Relaxed crystal structures

Cu2HgSnTeS3 (Cm), relaxed in HSE06:
{"group": "Cm", "cell": {"a": 8.202, "b": 8.14, "c": 6.936, "beta": 125.29}, "sites": [["Cu", "4b", 0, 0.2234, 0], ["Hg", "2a", 0.4896, 0, 0.469], ["Sn", "2a", 0.969, 0, 0.4678], ["Te", "2a", 0.3747, 0, 0.7712], ["S", "2a", 0.8752, 0, 0.7426], ["S", "4b", 0.3488, 0.2623, 0.2042]]}

CdSnN2 (Pna21), relaxed in HSE06:
{"group": "Pna2_1", "cell": {"a": 6.057, "b": 7.158, "c": 5.718}, "sites": [["Cd", "4a", 0.0831, 0.6241, 0], ["Sn", "4a", 0.0768, 0.1259, 0.0026], ["N", "4a", 0.065, 0.1086, 0.362], ["N", "4a", 0.0986, 0.6417, 0.3982]]}

ZnIn2SnN4 (I-42m), relaxed in HSE06:
{"group": "I-42m", "cell": {"a": 4.871, "c": 9.761}, "sites": [["Zn", "2a", 0, 0, 0], ["Sn", "2b", 0, 0, 0.5], ["In", "4d", 0, 0.5, 0.25], ["N", "8i", 0.2513, 0.2513, 0.1186]]}

LiInSn2N4 (I-42m), relaxed in HSE06:
{"group": "I-42m", "cell": {"a": 4.786, "c": 9.903}, "sites": [["Li", "2a", 0, 0, 0], ["In", "2b", 0, 0, 0.5], ["Sn", "4d", 0, 0.5, 0.25], ["N", "8i", 0.2473, 0.2473, 0.1301]]}

InN (F-43m), relaxed in HSE06:
{"group": "F-43m", "cell": {"a": 4.984}, "sites": [["In", "4a", 0, 0, 0], ["N", "4c", 0.25, 0.25, 0.25]]}

ZnSnN2 (P-4m2), relaxed in HSE06:
{"group": "P-4m2", "cell": {"a": 3.374, "c": 4.717}, "sites": [["Zn", "1a", 0, 0, 0], ["Sn", "1c", 0.5, 0.5, 0.5], ["N", "2g", 0, 0.5, 0.2482]]}

BaSnN2 (P4/nmm), relaxed in HSE06:
{"group": "P4/nmm", "origin": 2, "cell": {"a": 4.086, "c": 8.477}, "sites": [["Ba", "2c", 0.25, 0.25, 0.8499], ["Sn", "2c", 0.25, 0.25, 0.3993], ["N", "2c", 0.25, 0.25, 0.1613], ["N", "2b", 0.75, 0.25, 0.5]]}

CdZn19Sn20N40 (P-4), relaxed in HSE06:
{"group": "P-4", "cell": {"a": 10.681, "c": 9.476}, "sites": [["Cd", "1a", 0, 0, 0], ["Zn", "1b", 0, 0, 0.5], ["Zn", "1c", 0.5, 0.5, 0], ["Zn", "1d", 0.5, 0.5, 0.5], ["Zn", "4h", 0.1004, 0.3028, 0], ["Zn", "4h", 0.3985, 0.1999, -0.0001], ["Zn", "4h", 0.1004, 0.3014, 0.5002], ["Zn", "4h", 0.402, 0.2017, 0.4999], ["Sn", "4h", 0.2019, 0.1015, 0.2543], ["Sn", "4h", 0.8988, 0.202, 0.2543], ["Sn", "4h", 0.3001, 0.4006, 0.2496], ["Sn", "4h", 0.5995, 0.3001, 0.2491], ["Sn", "2g", 0, 0.5, 0.2509], ["Sn", "2g", 0, 0.5, 0.7502], ["N", "4h", 0.0535, 0.1611, 0.1344], ["N", "4h", 0.3494, 0.0502, 0.1252], ["N", "4h", 0.7501, 0.2491, 0.1249], ["N", "4h", 0.4495, 0.3499, 0.1236], ["N", "4h", 0.1503, 0.4523, 0.1247], ["N", "4h", 0.0499, 0.1503, 0.6231], ["N", "4h", 0.352, 0.0509, 0.6213], ["N", "4h", 0.7479, 0.2517, 0.6219], ["N", "4h", 0.4499, 0.351, 0.6252], ["N", "4h", 0.1503, 0.45, 0.6255]]}

SnGe4Si3 (P-43m), relaxed in HSE06:
{"group": "P-43m", "cell": {"a": 5.689}, "sites": [["Sn", "1a", 0, 0, 0], ["Si", "3c", 0, 0.5, 0.5], ["Ge", "4e", 0.2612, 0.2612, 0.2612]]}

CdZn19Sn20N40 (P1), relaxed in HSE06:
{"group": "P1", "cell": {"a": 8.942, "b": 10.489, "c": 12.419, "alpha": 101.35, "beta": 72.01, "gamma": 96.96}, "sites": [["Cd", "1a", -0.0005, -0.0009, -0.0012], ["Zn", "1a", 0.3987, 0.4012, 0.2009], ["Zn", "1a", 0.7996, 0.8001, 0.3999], ["Zn", "1a", 0.1993, 0.1991, 0.6006], ["Zn", "1a", 0.6011, 0.5987, 0.7994], ["Zn", "1a", 0.9831, 0.731, 0.1181], ["Zn", "1a", 0.3829, 0.1339, 0.3176], ["Zn", "1a", 0.7836, 0.5339, 0.5167], ["Zn", "1a", 0.1848, 0.9324, 0.7146], ["Zn", "1a", 0.5834, 0.3345, 0.9171], ["Zn", "1a", 0.0506, 0.3029, 0.1517], ["Zn", "1a", 0.4487, 0.6994, 0.3508], ["Zn", "1a", 0.8492, 0.0991, 0.55], ["Zn", "1a", 0.2507, 0.5, 0.7492], ["Zn", "1a", 0.6462, 0.8988, 0.9497], ["Zn", "1a", 0.7336, 0.2335, 0.3668], ["Zn", "1a", 0.1337, 0.6333, 0.5669], ["Zn", "1a", 0.5327, 0.0335, 0.7671], ["Zn", "1a", 0.9336, 0.4335, 0.9669], ["Zn", "1a", 0.3327, 0.8337, 0.1669], ["Sn", "1a", 0.6985, 0.2039, 0.1025], ["Sn", "1a", 0.1009, 0.6023, 0.3023], ["Sn", "1a", 0.5009, 0.0018, 0.5019], ["Sn", "1a", 0.9014, 0.4003, 0.6997], ["Sn", "1a", 0.3037, 0.7981, 0.8997], ["Sn", "1a", 0.6778, 0.9311, 0.219], ["Sn", "1a", 0.0817, 0.3316, 0.4165], ["Sn", "1a", 0.4825, 0.7316, 0.6158], ["Sn", "1a", 0.8794, 0.1335, 0.815], ["Sn", "1a", 0.2818, 0.5319, 0.0169], ["Sn", "1a", 0.7508, 0.5013, 0.2517], ["Sn", "1a", 0.1517, 0.9013, 0.4516], ["Sn", "1a", 0.5526, 0.3013, 0.65], ["Sn", "1a", 0.9511, 0.6969, 0.849], ["Sn", "1a", 0.3538, 0.1028, 0.0516], ["Sn", "1a", 0.4312, 0.4315, 0.4667], ["Sn", "1a", 0.8317, 0.8318, 0.6662], ["Sn", "1a", 0.2342, 0.2349, 0.8649], ["Sn", "1a", 0.6316, 0.6321, 0.0667], ["Sn", "1a", 0.0314, 0.0321, 0.2691], ["N", "1a", 0.9174, 0.9185, 0.1616], ["N", "1a", 0.323, 0.3244, 0.3514], ["N", "1a", 0.7237, 0.7243, 0.5509], ["N", "1a", 0.1217, 0.1238, 0.7531], ["N", "1a", 0.5232, 0.5249, 0.9514], ["N", "1a", 0.9083, 0.6571, 0.2693], ["N", "1a", 0.3088, 0.0582, 0.4686], ["N", "1a", 0.7098, 0.4577, 0.667], ["N", "1a", 0.1167, 0.8467, 0.8576], ["N", "1a", 0.508, 0.2612, 0.0693], ["N", "1a", 0.9745, 0.2235, 0.3008], ["N", "1a", 0.3743, 0.623, 0.501], ["N", "1a", 0.7736, 0.023, 0.6999], ["N", "1a", 0.1747, 0.4256, 0.9003], ["N", "1a", 0.574, 0.8236, 0.101], ["N", "1a", 0.6582, 0.1586, 0.5178], ["N", "1a", 0.0583, 0.5561, 0.7164], ["N", "1a", 0.4548, 0.9586, 0.9183], ["N", "1a", 0.8579, 0.3593, 0.1188], ["N", "1a", 0.2577, 0.7594, 0.3186], ["N", "1a", 0.6235, 0.123, 0.251], ["N", "1a", 0.0239, 0.5226, 0.4511], ["N", "1a", 0.4247, 0.9229, 0.6507], ["N", "1a", 0.8239, 0.3246, 0.8502], ["N", "1a", 0.2239, 0.7229, 0.0508], ["N", "1a", 0.6052, 0.8584, 0.3709], ["N", "1a", 0.008, 0.2576, 0.5683], ["N", "1a", 0.4113, 0.6571, 0.7673], ["N", "1a", 0.7923, 0.063, 0.9668], ["N", "1a", 0.208, 0.4615, 0.1701], ["N", "1a", 0.6721, 0.4234, 0.4015], ["N", "1a", 0.0725, 0.8231, 0.6007], ["N", "1a", 0.4745, 0.2244, 0.8001], ["N", "1a", 0.8726, 0.6236, 0.0012], ["N", "1a", 0.2724, 0.0242, 0.2013], ["N", "1a", 0.3591, 0.3572, 0.6184], ["N", "1a", 0.7596, 0.758, 0.8183], ["N", "1a", 0.1692, 0.1704, 0.0197], ["N", "1a", 0.5594, 0.5589, 0.2189], ["N", "1a", 0.9592, 0.9579, 0.4202]]}
